Relaxed structures from a DFT study of the step O-H* + SiMe3(NMe2) → O-SiMe3* + HNMe2 on hydroxylated wurtzite ZnO(0001), with 5.6 bridging OH per nm²

They can include metastable forms, forms that only their symmetry keeps from distorting, and reference structures, such as a clean host or a free molecule. Many lattices were held, and may come from another functional. Learned potentials proposed many of the starting structures, and made any amorphous part.

A slab (3 C, 20 H, 54 O, 1 Si and 48 Zn atoms), relaxed in r2SCAN+rVV10 with the first 54 atoms held:
126
Lattice="11.174 0 0 -5.587 9.677 0 0 0 24" pbc="T T F"
H 0.863 1.576 4.75
H 6.45 1.576 4.75
H 0.863 4.802 4.75
H 6.45 4.801 4.75
H 0.863 8.027 4.75
H 6.45 8.027 4.75
O 0.86 1.577 5.714
O 6.447 1.577 5.714
O 3.672 3.197 5.747
O 9.259 3.197 5.747
O 0.86 4.803 5.714
O 6.447 4.803 5.714
O -1.915 6.423 5.747
O 3.672 6.423 5.747
O 0.86 8.028 5.714
O 6.447 8.029 5.714
O -1.915 9.648 5.747
O 3.672 9.649 5.747
Zn 4.475 1.585 6.342
Zn 10.062 1.585 6.342
Zn -1.112 4.81 6.342
Zn 4.475 4.81 6.342
Zn -1.112 8.036 6.342
Zn 4.475 8.036 6.342
Zn 1.898 3.19 6.375
Zn 7.486 3.19 6.375
Zn -3.689 6.416 6.375
Zn 1.899 6.416 6.375
Zn -3.689 9.642 6.375
Zn 1.898 9.642 6.375
O 4.606 1.587 8.336
O 10.193 1.587 8.336
O 1.751 3.179 8.309
O 7.339 3.179 8.309
O -0.981 4.812 8.336
O 4.606 4.812 8.336
O 1.752 6.405 8.309
O 7.339 6.405 8.309
O -0.981 8.038 8.336
O 4.606 8.038 8.336
O -3.836 9.63 8.309
O 1.751 9.63 8.309
Zn 3.638 3.2 8.916
Zn 9.225 3.2 8.916
Zn -1.949 6.425 8.916
Zn 3.638 6.425 8.916
Zn -1.949 9.651 8.916
Zn 3.638 9.651 8.916
Zn 0.864 1.565 9.022
Zn 6.451 1.565 9.022
Zn 0.864 4.791 9.022
Zn 6.451 4.79 9.022
Zn 0.864 8.016 9.022
Zn 6.451 8.016 9.022
O 3.575 3.198 10.877
O 9.162 3.194 10.882
O -2.014 6.422 10.883
O 3.566 6.421 10.885
O -2.013 9.649 10.881
O 3.577 9.644 10.879
O 0.88 1.574 10.984
O 6.47 1.575 10.985
O 0.882 4.801 10.989
O 6.465 4.799 10.985
O 0.882 8.024 10.99
O 6.465 8.025 10.985
Zn 4.551 1.587 11.432
Zn 10.137 1.58 11.436
Zn -1.037 4.808 11.433
Zn 4.547 4.811 11.438
Zn -1.038 8.037 11.433
Zn 4.547 8.031 11.44
Zn 1.776 3.184 11.718
Zn 7.361 3.188 11.72
Zn 1.769 6.412 11.728
Zn 7.354 6.412 11.719
Zn -3.817 9.637 11.718
Zn 1.778 9.641 11.718
O 4.535 1.59 13.357
O 10.115 1.571 13.364
O -1.057 4.807 13.362
O 4.521 4.81 13.367
O -1.058 8.038 13.364
O 4.521 8.019 13.369
O 1.8 3.172 13.721
O 7.383 3.179 13.731
O 7.372 6.403 13.726
O -3.795 9.628 13.726
O 1.799 9.627 13.724
O 1.766 6.4 13.77
Zn -1.882 6.421 14.049
Zn 3.711 3.194 14.083
Zn 9.301 3.188 14.07
Zn 3.699 6.413 14.093
Zn 3.712 9.635 14.084
Zn -1.879 9.658 14.055
Zn 0.673 1.56 14.331
Zn 6.263 1.567 14.329
Zn 0.667 4.776 14.325
Zn 6.254 4.79 14.333
Zn 0.665 8.026 14.323
Zn 6.255 8.014 14.34
O -0.29 3.2 15.441
O -0.3 9.668 15.445
O 5.272 3.201 15.466
O 5.269 6.417 15.473
O 5.277 9.64 15.462
O -0.43 6.436 15.557
H 5.15 0.051 16.394
H 5.144 3.237 16.418
H -0.437 3.26 16.389
H 5.146 6.445 16.427
H 5.16 9.647 16.417
H -2.439 8.607 16.636
H -3.309 7.071 16.663
Si -0.898 6.671 17.101
C -2.509 7.644 17.152
H -1.998 4.457 17.455
H 0.787 8.463 17.607
C -1.253 5.055 17.991
H -0.346 4.454 18.116
H 1.328 6.88 18.148
C 0.452 7.534 18.076
H -2.834 7.838 18.18
H -1.65 5.248 18.994
H 0.134 7.766 19.098

A slab (3 C, 20 H, 54 O, 1 Si and 48 Zn atoms), relaxed in rev-vdW-DF2 with the first 54 atoms held:
126
Lattice="11.174 0 0 -5.587 9.677 0 0 0 24" pbc="T T F"
H 0.863 1.576 4.75
H 6.45 1.576 4.75
H 0.863 4.802 4.75
H 6.45 4.801 4.75
H 0.863 8.027 4.75
H 6.45 8.027 4.75
O 0.86 1.577 5.714
O 6.447 1.577 5.714
O 3.672 3.197 5.747
O 9.259 3.197 5.747
O 0.86 4.803 5.714
O 6.447 4.803 5.714
O -1.915 6.423 5.747
O 3.672 6.423 5.747
O 0.86 8.028 5.714
O 6.447 8.029 5.714
O -1.915 9.648 5.747
O 3.672 9.649 5.747
Zn 4.475 1.585 6.342
Zn 10.062 1.585 6.342
Zn -1.112 4.81 6.342
Zn 4.475 4.81 6.342
Zn -1.112 8.036 6.342
Zn 4.475 8.036 6.342
Zn 1.898 3.19 6.375
Zn 7.486 3.19 6.375
Zn -3.689 6.416 6.375
Zn 1.899 6.416 6.375
Zn -3.689 9.642 6.375
Zn 1.898 9.642 6.375
O 4.606 1.587 8.336
O 10.193 1.587 8.336
O 1.751 3.179 8.309
O 7.339 3.179 8.309
O -0.981 4.812 8.336
O 4.606 4.812 8.336
O 1.752 6.405 8.309
O 7.339 6.405 8.309
O -0.981 8.038 8.336
O 4.606 8.038 8.336
O -3.836 9.63 8.309
O 1.751 9.63 8.309
Zn 3.638 3.2 8.916
Zn 9.225 3.2 8.916
Zn -1.949 6.425 8.916
Zn 3.638 6.425 8.916
Zn -1.949 9.651 8.916
Zn 3.638 9.651 8.916
Zn 0.864 1.565 9.022
Zn 6.451 1.565 9.022
Zn 0.864 4.791 9.022
Zn 6.451 4.79 9.022
Zn 0.864 8.016 9.022
Zn 6.451 8.016 9.022
O 3.588 3.196 10.895
O 9.171 3.194 10.9
O -2.007 6.421 10.9
O 3.572 6.42 10.905
O -2.003 9.645 10.9
O 3.588 9.643 10.896
O 0.887 1.573 10.998
O 6.476 1.576 10.998
O 0.887 4.802 11.005
O 6.47 4.801 11.001
O 0.885 8.021 11.007
O 6.469 8.025 11.001
Zn 4.558 1.583 11.482
Zn 10.144 1.58 11.486
Zn -1.032 4.809 11.486
Zn 4.554 4.811 11.492
Zn -1.033 8.031 11.491
Zn 4.554 8.029 11.494
Zn 1.785 3.184 11.743
Zn -3.808 9.637 11.75
Zn 1.786 9.64 11.743
Zn 7.367 3.19 11.751
Zn 1.775 6.411 11.768
Zn 7.363 6.414 11.756
O 4.546 1.591 13.422
O 10.128 1.579 13.426
O -1.05 4.816 13.428
O 4.528 4.82 13.433
O -1.053 8.034 13.435
O 4.527 8.025 13.434
O 1.804 3.18 13.763
O 7.381 3.193 13.784
O 1.76 6.41 13.84
O 7.369 6.415 13.785
O -3.793 9.637 13.781
O 1.801 9.64 13.767
Zn 9.3 3.194 14.147
Zn -1.876 9.659 14.144
Zn 3.712 3.198 14.161
Zn -1.888 6.42 14.165
Zn 3.697 6.422 14.182
Zn 3.711 9.646 14.164
Zn 0.69 1.573 14.412
Zn 6.279 1.581 14.408
Zn 0.676 4.78 14.405
Zn 6.262 4.807 14.422
Zn 0.677 8.043 14.398
Zn 6.262 8.03 14.425
O -0.275 3.202 15.527
O -0.28 9.668 15.537
O 5.274 3.209 15.561
O 5.268 6.425 15.576
O 5.278 9.646 15.558
O -0.472 6.428 15.683
H 5.185 0.037 16.5
H 5.139 3.239 16.524
H -0.416 3.253 16.487
H 5.136 6.443 16.539
H 5.157 9.641 16.523
H -3.311 7.112 16.943
H -2.39 8.634 16.934
Si -0.88 6.629 17.264
C -2.467 7.646 17.419
H -2.014 4.408 17.61
H 0.831 8.415 17.783
C -1.24 4.991 18.139
H -0.332 4.37 18.237
H 1.426 6.793 18.191
C 0.534 7.443 18.212
H -2.737 7.809 18.477
H -1.611 5.179 19.162
H 0.268 7.606 19.271

A slab (3 C, 20 H, 54 O, 1 Si and 48 Zn atoms), relaxed in PBEsol with the first 54 atoms held:
126
Lattice="11.174 0 0 -5.587 9.677 0 0 0 24" pbc="T T F"
H 0.863 1.576 4.75
H 6.45 1.576 4.75
H 0.863 4.802 4.75
H 6.45 4.801 4.75
H 0.863 8.027 4.75
H 6.45 8.027 4.75
O 0.86 1.577 5.714
O 6.447 1.577 5.714
O 3.672 3.197 5.747
O 9.259 3.197 5.747
O 0.86 4.803 5.714
O 6.447 4.803 5.714
O -1.915 6.423 5.747
O 3.672 6.423 5.747
O 0.86 8.028 5.714
O 6.447 8.029 5.714
O -1.915 9.648 5.747
O 3.672 9.649 5.747
Zn 4.475 1.585 6.342
Zn 10.062 1.585 6.342
Zn -1.112 4.81 6.342
Zn 4.475 4.81 6.342
Zn -1.112 8.036 6.342
Zn 4.475 8.036 6.342
Zn 1.898 3.19 6.375
Zn 7.486 3.19 6.375
Zn -3.689 6.416 6.375
Zn 1.899 6.416 6.375
Zn -3.689 9.642 6.375
Zn 1.898 9.642 6.375
O 4.606 1.587 8.336
O 10.193 1.587 8.336
O 1.751 3.179 8.309
O 7.339 3.179 8.309
O -0.981 4.812 8.336
O 4.606 4.812 8.336
O 1.752 6.405 8.309
O 7.339 6.405 8.309
O -0.981 8.038 8.336
O 4.606 8.038 8.336
O -3.836 9.63 8.309
O 1.751 9.63 8.309
Zn 3.638 3.2 8.916
Zn 9.225 3.2 8.916
Zn -1.949 6.425 8.916
Zn 3.638 6.425 8.916
Zn -1.949 9.651 8.916
Zn 3.638 9.651 8.916
Zn 0.864 1.565 9.022
Zn 6.451 1.565 9.022
Zn 0.864 4.791 9.022
Zn 6.451 4.79 9.022
Zn 0.864 8.016 9.022
Zn 6.451 8.016 9.022
O 3.587 3.195 10.879
O 9.171 3.196 10.882
O -2.008 6.422 10.88
O 3.571 6.42 10.887
O -2.003 9.644 10.882
O 3.587 9.645 10.88
O 0.889 1.572 10.981
O 6.477 1.577 10.982
O 0.889 4.801 10.989
O 6.471 4.802 10.985
O 0.888 8.023 10.99
O 6.471 8.025 10.985
Zn 4.56 1.581 11.435
Zn 10.146 1.582 11.437
Zn -1.031 4.811 11.437
Zn 4.555 4.811 11.442
Zn -1.032 8.031 11.442
Zn 4.555 8.03 11.444
Zn 1.786 3.183 11.713
Zn 7.368 3.191 11.718
Zn 1.774 6.412 11.736
Zn 7.366 6.414 11.724
Zn -3.807 9.637 11.719
Zn 1.786 9.642 11.712
O 4.54 1.584 13.363
O 10.124 1.586 13.365
O -1.057 4.823 13.365
O 4.52 4.818 13.37
O -1.057 8.03 13.372
O 4.521 8.027 13.372
O 1.805 3.177 13.718
O 7.385 3.196 13.731
O 7.374 6.416 13.734
O -3.79 9.636 13.729
O 1.803 9.645 13.72
O 1.761 6.411 13.783
Zn 3.715 3.194 14.07
Zn 9.303 3.201 14.06
Zn -1.885 6.423 14.086
Zn 3.697 6.423 14.088
Zn -1.876 9.652 14.061
Zn 3.715 9.651 14.071
Zn 0.679 1.574 14.337
Zn 6.27 1.584 14.331
Zn 0.667 4.781 14.325
Zn 6.252 4.808 14.34
Zn 0.668 8.045 14.32
Zn 6.253 8.03 14.349
O -0.284 3.214 15.43
O -0.285 9.656 15.438
O 5.283 9.652 15.45
O 5.281 3.204 15.452
O 5.271 6.425 15.467
O -0.448 6.427 15.586
H 5.148 3.218 16.414
H -0.435 3.321 16.385
H 5.141 6.441 16.43
H -0.41 9.647 16.402
H 5.162 9.661 16.413
H -3.287 7.062 16.797
H -2.381 8.593 16.827
Si -0.858 6.622 17.165
C -2.462 7.6 17.304
H -1.923 4.376 17.519
H 0.811 8.446 17.661
C -1.154 4.977 18.037
H -0.224 4.383 18.11
C 0.514 7.487 18.12
H 1.417 6.852 18.155
H -2.763 7.752 18.356
H -1.509 5.142 19.07
H 0.209 7.688 19.162
